Relaxed crystal structures

CsSb2O4(PO4) (C2/m), relaxed in r2SCAN:
{"group": "C2/m", "cell": {"a": 18.278, "b": 7.196, "c": 13.758, "beta": 120.41}, "sites": [["Cs", "4i", 0.1111, 0, 0.4273], ["Cs", "4i", 0.1365, 0, 0.9146], ["Sb", "4i", 0.3733, 0, 0.2296], ["Sb", "4i", 0.451, 0, 0.7363], ["Sb", "8j", 0.2057, 0.2511, 0.2307], ["P", "4i", 0.3413, 0, 0.4376], ["P", "4i", 0.3927, 0, 0.0039], ["O", "4i", 0.161, 0, 0.1896], ["O", "4i", 0.2479, 0, 0.7251], ["O", "4i", 0.3381, 0, 0.0603], ["O", "4i", 0.3898, 0, 0.5644], ["O", "4i", 0.4038, 0, 0.3937], ["O", "4i", 0.4872, 0, 0.0927], ["O", "8j", 0.035, 0.3217, 0.74], ["O", "8j", 0.1187, 0.2943, 0.2704], ["O", "8j", 0.127, 0.3233, 0.0679], ["O", "8j", 0.2065, 0.2973, 0.8079], ["O", "8j", 0.2153, 0.3245, 0.6041]]}

ThHfSi2O8 (I-4m2), relaxed in r2SCAN:
{"group": "I-4m2", "cell": {"a": 6.889, "c": 6.127}, "sites": [["Hf", "2a", 0, 0, 0], ["Th", "2d", 0, 0.5, 0.75], ["Si", "2b", 0, 0, 0.5], ["Si", "2c", 0, 0.5, 0.25], ["O", "8i", 0.3107, 0, 0.9133], ["O", "8i", 0.1715, 0, 0.318]]}

HfZrSi2O8 (I-4m2), relaxed in r2SCAN:
{"group": "I-4m2", "cell": {"a": 6.603, "c": 5.98}, "sites": [["Hf", "2a", 0, 0, 0], ["Zr", "2d", 0, 0.5, 0.75], ["Si", "2b", 0, 0, 0.5], ["Si", "2c", 0, 0.5, 0.25], ["O", "8i", 0.315, 0, 0.9289], ["O", "8i", 0.1836, 0, 0.3196]]}

InGa(PO4)2 (C2/m), relaxed in r2SCAN:
{"group": "C2/m", "cell": {"a": 7.83, "b": 5.247, "c": 6.524, "beta": 89.61}, "sites": [["In", "2a", 0, 0, 0], ["Ga", "2c", 0, 0, 0.5], ["P", "4i", 0.351, 0, 0.2627], ["O", "4i", 0.2615, 0, 0.0572], ["O", "4i", 0.2359, 0, 0.4491], ["O", "8j", 0.4675, 0.2429, 0.2693]]}

InAl(PO4)2 (C2/m), relaxed in r2SCAN:
{"group": "C2/m", "cell": {"a": 7.783, "b": 5.189, "c": 6.435, "beta": 90.11}, "sites": [["In", "2a", 0, 0, 0], ["Al", "2c", 0, 0, 0.5], ["P", "4i", 0.3501, 0, 0.2667], ["O", "4i", 0.2648, 0, 0.0539], ["O", "4i", 0.2279, 0, 0.447], ["O", "8j", 0.4667, 0.2458, 0.2783]]}

InAl(PO4)2 (C2/m), relaxed in PBE0:
{"group": "C2/m", "cell": {"a": 7.812, "b": 5.182, "c": 6.461, "beta": 90.23}, "sites": [["In", "2a", 0, 0, 0], ["Al", "2c", 0, 0, 0.5], ["P", "4i", 0.3483, 0, 0.2671], ["O", "4i", 0.2618, 0, 0.0565], ["O", "4i", 0.2262, 0, 0.4456], ["O", "8j", 0.4641, 0.2455, 0.2781]]}

Al2(AsO4)(PO4) (P3221), relaxed in r2SCAN:
{"group": "P3_221", "cell": {"a": 4.996, "c": 22.234}, "sites": [["P", "3a", 0.4581, 0, "2/3"], ["As", "3b", 0.4649, 0, "1/6"], ["Al", "6c", 0.4619, -0.0005, 0.9185], ["O", "6c", 0.4129, 0.2898, 0.1895], ["O", "6c", 0.3954, 0.2904, 0.4417], ["O", "6c", 0.4065, 0.2542, 0.6924], ["O", "6c", 0.4273, 0.2993, 0.9499]]}

Y2(AsO4)(PO4) (I-4m2), relaxed in r2SCAN:
{"group": "I-4m2", "cell": {"a": 6.995, "c": 6.159}, "sites": [["Y", "2a", 0, 0, 0], ["Y", "2d", 0, 0.5, 0.75], ["P", "2b", 0, 0, 0.5], ["As", "2c", 0, 0.5, 0.25], ["O", "8i", 0.3172, 0, 0.927], ["O", "8i", 0.1728, 0, 0.3434]]}

Sr2WMoO8 (I-4), relaxed in r2SCAN:
{"group": "I-4", "cell": {"a": 5.422, "c": 11.958}, "sites": [["W", "2a", 0, 0, 0], ["Sr", "2b", 0, 0, 0.5], ["Mo", "2c", 0, 0.5, 0.25], ["Sr", "2d", 0, 0.5, 0.75], ["O", "8g", 0.2369, 0.1394, 0.0822], ["O", "8g", 0.8603, 0.7344, 0.3319]]}

Y2TaO4(PO4) (I-4m2), relaxed in r2SCAN:
{"group": "I-4m2", "cell": {"a": 7.111, "c": 6.345}, "sites": [["Y", "2a", 0, 0, 0], ["Y", "2d", 0, 0.5, 0.75], ["P", "2b", 0, 0, 0.5], ["Ta", "2c", 0, 0.5, 0.25], ["O", "8i", 0.3089, 0, 0.9447], ["O", "8i", 0.1711, 0, 0.3484]]}
